Relaxed structures from a DFT study of interstitial C at the asymmetric 35.4° grain boundary (1 -4 1)/(-11 -4 5) (Σ27) in fcc Rh

They can include metastable forms and reference structures, such as a clean host or a free molecule. Learned potentials proposed many of the starting structures, and made any amorphous part.

The boundary with its guest (C2Rh222), relaxed in r2SCAN:
224
Lattice="8.0623 0 -0.0025 2.6874 11.4019 -0.0002 0.2979 1.0678 33.9574" pbc="T T T"
Rh 1.344 5.701 0
Rh 3.996 5.705 0.033
Rh 5.385 1.278 0.446
Rh 2.679 1.292 0.496
Rh 8.067 1.27 0.46
Rh 3.997 8.226 0.847
Rh 6.73 8.227 0.826
Rh 9.399 8.224 0.886
Rh 2.683 3.817 1.397
Rh 5.378 3.802 1.381
Rh 8.075 3.796 1.37
Rh 6.747 10.801 1.746
Rh 4.024 10.781 1.779
Rh 9.395 10.771 1.781
Rh 5.354 6.277 2.196
Rh 8.048 6.312 2.228
Rh 2.637 6.323 2.291
Rh 4.035 1.903 2.736
Rh 6.711 1.905 2.708
Rh 1.346 1.916 2.751
Rh 2.652 8.844 3.12
Rh 5.369 8.923 3.051
Rh 8.031 8.854 3.078
Rh 6.737 4.37 3.626
Rh 1.346 4.421 3.681
Rh 3.973 4.404 3.658
C 4.927 7.21 3.791
Rh 5.399 11.403 4.005
Rh 8.046 11.405 4.028
Rh 10.724 11.38 4.008
Rh 9.247 6.94 4.496
Rh 6.689 6.935 4.567
Rh 5.385 2.522 5.035
Rh 8.034 2.501 5.007
Rh 3.568 6.94 5.019
Rh 2.707 2.513 5.076
Rh 4.055 9.509 5.275
Rh 9.312 9.464 5.28
Rh 6.689 9.52 5.397
Rh 5.336 5.041 5.731
Rh 8.041 5.046 5.905
Rh 1.349 0.583 6.139
Rh 2.57 4.894 6.188
Rh 6.719 0.578 6.271
Rh 4.061 0.621 6.371
Rh 8.02 7.601 6.747
Rh 5.327 7.719 6.705
Rh 2.61 9.833 7.294
Rh 1.093 2.914 7.377
Rh 4.034 3.004 7.428
Rh 8.077 10.073 7.598
Rh 6.596 4.112 7.75
Rh 2.434 7.279 7.774
Rh 5.525 10.13 7.784
Rh 4.527 5.63 7.991
Rh 6.85 1.756 8.47
Rh 1 0.38 8.556
Rh 2.335 4.713 8.817
Rh 8.175 6.17 8.845
Rh 5.973 7.694 9.111
Rh 4.553 0.735 9.199
Rh 3.72 9.122 9.378
Rh 9.569 10.712 9.509
Rh 2.453 2.237 9.639
Rh 8.202 3.674 9.791
Rh 5.98 5.17 10.027
Rh 3.703 6.659 10.172
Rh 9.515 8.095 10.195
Rh 7.312 9.633 10.294
Rh 5.105 11.092 10.559
Rh 8.179 1.21 10.781
Rh 5.904 2.626 10.806
Rh 3.745 4.119 11.012
Rh 1.468 5.592 11.14
Rh 7.323 7.095 11.281
Rh 5.109 8.555 11.499
Rh 2.835 10.032 11.656
Rh 8.636 11.536 11.775
Rh 3.736 1.579 11.881
Rh 1.495 3.07 12.051
Rh 7.308 4.537 12.203
Rh 5.08 6.023 12.37
Rh 2.812 7.499 12.511
Rh 8.638 8.978 12.608
Rh 6.426 10.463 12.788
Rh 1.493 0.539 12.946
Rh 7.295 2.028 13.117
Rh 5.065 3.488 13.237
Rh 2.831 4.97 13.393
Rh 8.649 6.44 13.543
Rh 6.431 7.922 13.706
Rh 4.182 9.399 13.853
Rh 9.991 10.88 13.989
Rh 5.068 0.961 14.152
Rh 2.837 2.432 14.283
Rh 8.659 3.91 14.441
Rh 6.416 5.388 14.593
Rh 4.167 6.877 14.739
Rh 9.982 8.348 14.88
Rh 7.768 9.825 15.045
Rh 5.524 11.296 15.176
Rh 0.587 1.382 15.325
Rh 6.412 2.861 15.502
Rh 4.175 4.338 15.634
Rh 1.937 5.812 15.773
Rh 7.762 7.29 15.944
Rh 5.521 8.766 16.082
Rh 3.269 10.249 16.221
Rh 9.101 11.733 16.397
Rh 4.173 1.803 16.534
Rh 1.936 3.275 16.671
Rh 7.764 4.755 16.832
Rh 5.519 6.236 16.979
Rh 3.273 7.716 17.125
Rh 9.101 9.196 17.286
Rh 6.864 10.668 17.424
Rh 1.936 0.739 17.561
Rh 7.768 2.222 17.736
Rh 5.516 3.705 17.875
Rh 3.275 5.182 18.014
Rh 9.1 6.66 18.184
Rh 6.862 8.134 18.323
Rh 4.625 9.61 18.455
Rh 10.45 11.09 18.632
Rh 5.513 1.176 18.782
Rh 3.269 2.647 18.912
Rh 1.055 4.123 19.077
Rh 6.87 5.595 19.219
Rh 4.621 7.083 19.365
Rh 2.378 8.562 19.516
Rh 8.2 10.04 19.674
Rh 5.97 11.511 19.806
Rh 1.046 1.592 19.968
Rh 6.855 3.073 20.104
Rh 4.606 4.55 20.251
Rh 2.388 6.032 20.415
Rh 8.206 7.502 20.565
Rh 5.972 8.984 20.72
Rh 3.742 10.444 20.841
Rh 9.544 11.933 21.011
Rh 4.611 2.009 21.169
Rh 2.399 3.494 21.349
Rh 8.225 4.973 21.446
Rh 5.957 6.449 21.588
Rh 3.729 7.935 21.754
Rh 9.542 9.401 21.906
Rh 7.301 10.893 22.076
Rh 2.401 0.936 22.182
Rh 8.202 2.439 22.302
Rh 5.928 3.917 22.459
Rh 3.714 5.376 22.677
Rh 9.569 6.88 22.818
Rh 7.292 8.353 22.945
Rh 5.134 9.846 23.151
Rh 2.858 11.262 23.176
Rh 5.932 1.38 23.398
Rh 3.725 2.839 23.664
Rh 1.522 4.377 23.762
Rh 7.334 5.812 23.785
Rh 5.057 7.301 23.93
Rh 2.835 8.798 24.167
Rh 8.585 10.234 24.319
Rh 1.468 1.76 24.448
Rh 7.317 3.35 24.579
Rh 5.064 4.778 24.846
Rh 6.484 11.737 24.758
Rh 2.862 6.301 25.113
Rh 8.702 7.759 25.14
Rh 10.037 12.092 25.401
Rh 4.187 10.715 25.487
Rh 6.51 6.842 25.967
Rh 5.512 2.341 26.173
Rh 8.603 5.192 26.183
Rh 4.441 8.36 26.207
Rh 2.96 2.399 26.359
Rh 7.003 9.468 26.529
Rh 9.944 9.558 26.581
Rh 8.427 2.639 26.663
Rh 3.017 4.87 27.21
Rh 5.71 4.752 27.253
Rh 6.976 11.851 27.586
Rh 4.318 11.894 27.686
Rh 8.467 7.577 27.769
Rh 9.688 11.888 27.818
Rh 2.996 7.426 28.052
Rh 5.701 7.43 28.226
Rh 4.348 2.951 28.561
Rh 1.725 3.008 28.678
Rh 6.982 2.963 28.682
Rh 7.469 5.532 28.938
Rh 5.652 9.95 28.922
Rh 8.33 9.958 28.882
Rh 3.004 9.97 28.95
Rh 4.348 5.537 29.391
Rh 1.79 5.531 29.461
Rh 0.313 1.092 29.95
Rh 2.991 1.066 29.929
Rh 5.638 1.069 29.952
C 6.121 5.26 30.163
Rh 4.3 8.102 30.331
Rh 7.064 8.067 30.299
Rh 9.691 8.05 30.277
Rh 8.385 3.628 30.838
Rh 5.668 3.548 30.907
Rh 3.006 3.618 30.879
Rh 4.326 10.566 31.249
Rh 7.002 10.568 31.221
Rh 9.691 10.556 31.207
Rh 8.4 6.148 31.667
Rh 2.989 6.159 31.729
Rh 5.683 6.195 31.761
Rh 1.642 1.701 32.177
Rh 4.29 1.67 32.211
Rh 7.013 1.69 32.179
Rh 2.962 8.676 32.587
Rh 5.659 8.669 32.576
Rh 8.354 8.655 32.561
Rh 1.638 4.248 33.072
Rh 4.307 4.244 33.132
Rh 7.041 4.245 33.111
Rh 2.97 11.202 33.497
Rh 5.652 11.193 33.512
Rh 8.358 11.179 33.462
Rh 7.041 6.767 33.924
